Relaxed structures from a DFT study of Sb on N's site in Si3N4 (P63/m)

They can include metastable forms and reference structures, such as a clean host or a free molecule. Learned potentials proposed many of the starting structures, and made any amorphous part.

A periodic cell (N95SbSi72, charge -3, net moment 1 μB), relaxed in HSE06:
168
Lattice="0 -13.173 0 11.4082 -6.5865 0 -3.8027 6.5865 11.6245" pbc="T T T"
N 8.605 -15.342 0.713
Si 5.417 -14.703 0.747
Si 2.494 -14.267 0.684
Si 10.004 -14.312 0.703
N 8.924 -11.228 0.742
Si -0.214 -10.47 0.725
Si 7.323 -10.53 0.706
N -0.019 -8.755 0.721
N 4.785 -8.689 0.742
Si 1.583 -8.097 0.733
Si 6.209 -7.726 0.747
N 1.409 -6.377 0.745
N 9.012 -6.406 0.724
N 5.166 -4.627 0.731
Si 3.577 -3.899 0.729
N 5.395 -12.989 0.815
N 1.386 -11.093 0.763
N 7.537 -8.798 0.793
Si 9.134 -8.163 0.758
N 1.09 -2.227 0.763
N 3.832 -2.207 0.751
N 10.386 -17.585 2.174
Si 7.814 -15.862 2.166
N 6.225 -15.194 2.203
N 2.366 -13.383 2.218
N 9.988 -13.371 2.152
Si 5.219 -12.029 2.21
Si 2.222 -11.662 2.165
Si 9.798 -11.642 2.17
N 3.823 -10.991 2.178
N 6.571 -10.962 2.219
Si 4.011 -9.268 2.174
N 2.426 -8.554 2.186
N 10.03 -8.567 2.197
N 6.197 -6.776 2.201
Si 1.369 -5.425 2.188
Si 8.992 -5.446 2.17
Si 6.009 -5.056 2.184
N -0.014 -4.391 2.207
N 2.786 -4.425 2.19
N 7.61 -4.405 2.164
Si 0.234 -2.67 2.176
N 8.624 -15.358 3.598
Si 5.383 -14.705 3.641
Si 10.02 -14.333 3.585
N 1.389 -11.196 3.636
N 8.977 -11.187 3.63
Si -0.2 -10.504 3.624
Si 7.396 -10.479 3.644
N -0.002 -8.786 3.608
N 4.821 -8.757 3.633
Si 1.59 -8.107 3.633
Si 9.208 -8.107 3.644
Si 6.224 -7.733 3.643
N 1.415 -6.381 3.64
N 9.024 -6.381 3.632
N 5.174 -4.611 3.638
Si 3.587 -3.906 3.637
N 3.788 -2.193 3.638
Si 2.403 -1.154 3.64
N 5.232 -12.976 3.664
N 7.609 -8.764 3.667
N 1.009 -2.18 3.661
N -1.396 -6.78 4.999
Si 5.2 -12.027 5.109
Si 2.223 -11.651 5.083
N 3.819 -10.978 5.094
N 6.591 -10.987 5.1
Si 4.018 -9.259 5.086
N 2.431 -8.563 5.082
N 6.189 -6.782 5.091
Si 1.393 -5.431 5.095
Si 8.985 -5.425 5.081
Si -1.584 -5.065 5.069
Si 6.016 -5.053 5.092
N 0.009 -4.391 5.099
N 2.792 -4.404 5.094
N 7.607 -4.39 5.058
Si 0.215 -2.674 5.105
Si 7.806 -2.664 5.065
N -1.372 -1.967 5.099
N 6.21 -1.992 5.08
N 2.405 -0.2 5.095
N -1.005 2.16 5.076
N 8.603 -15.302 6.449
Si -1.386 -7.737 6.446
N 1.392 -11.198 6.536
N 8.995 -11.176 6.517
Si -0.202 -10.503 6.53
Si 7.406 -10.494 6.549
N 0.003 -8.792 6.488
N 4.818 -8.744 6.54
Si 1.587 -8.104 6.536
Si 9.195 -8.096 6.544
N 1.461 -6.38 6.533
N 9.003 -6.376 6.528
N 5.189 -4.604 6.542
N 3.811 -2.192 6.541
N 1.026 -2.145 6.544
Si 2.443 -1.147 6.544
N 5.235 -12.979 6.556
N 7.601 -8.772 6.553
Si 6.225 -7.719 6.551
Si 3.601 -3.907 6.558
Si 5.426 -1.549 6.569
N -1.2 -6.714 7.797
Si 5.188 -12.036 8.012
N 3.816 -10.971 7.991
N 6.59 -10.994 8.001
Si 4.003 -9.252 7.989
N 2.411 -8.571 7.99
N 6.201 -6.755 7.989
Si 1.391 -5.436 8.006
Si -1.527 -5.033 7.961
Si 6.053 -4.998 8.007
N 2.79 -4.412 7.994
N 7.653 -4.353 7.986
N 0.05 -4.341 7.979
Si 0.227 -2.633 8.005
N 6.238 -2.037 8.001
N -1.364 -1.931 7.988
N 2.424 -0.189 7.987
Si -2.426 1.166 7.988
Si 2.224 1.527 7.992
N -0.977 2.119 7.977
Si 7.998 -2.572 8.138
Si -1.535 -7.959 9.038
Si 7.421 -10.465 9.436
N -0.025 -8.816 9.41
N 4.81 -8.742 9.432
N 7.593 -8.748 9.438
Si 1.545 -8.103 9.442
Si 6.21 -7.71 9.436
N 1.424 -6.39 9.433
N 5.159 -4.622 9.449
N -2.33 -4.439 9.396
N 3.779 -2.218 9.441
N 1.007 -2.069 9.438
Si -2.216 -1.502 9.443
Si 2.456 -1.134 9.449
N -2.403 0.218 9.442
N 1.385 1.954 9.449
Si -0.206 2.652 9.438
Si 3.54 -3.945 9.495
Si 5.403 -1.592 9.466
N 5.121 0.176 9.459
Sb 8.038 -13.466 10.14
Si 5.176 -12.027 10.899
N 3.803 -10.971 10.901
N 6.555 -10.933 10.889
Si 4 -9.253 10.882
N 2.407 -8.58 10.888
N 6.162 -6.783 10.888
Si -1.56 -5.031 10.936
Si 5.987 -5.044 10.912
N 2.692 -4.441 10.911
N -0.01 -4.234 10.872
Si 7.772 -2.669 10.857
Si 0.215 -2.58 10.889
N -1.381 -1.896 10.901
N 2.41 -0.195 10.916
Si -2.442 1.154 10.907
Si 2.213 1.523 10.907
N -1.02 2.159 10.893
Si 1.07 -5.571 10.964
N 7.585 -4.433 10.974
N 6.036 -2.201 10.978
N -0.699 -6.48 11.223
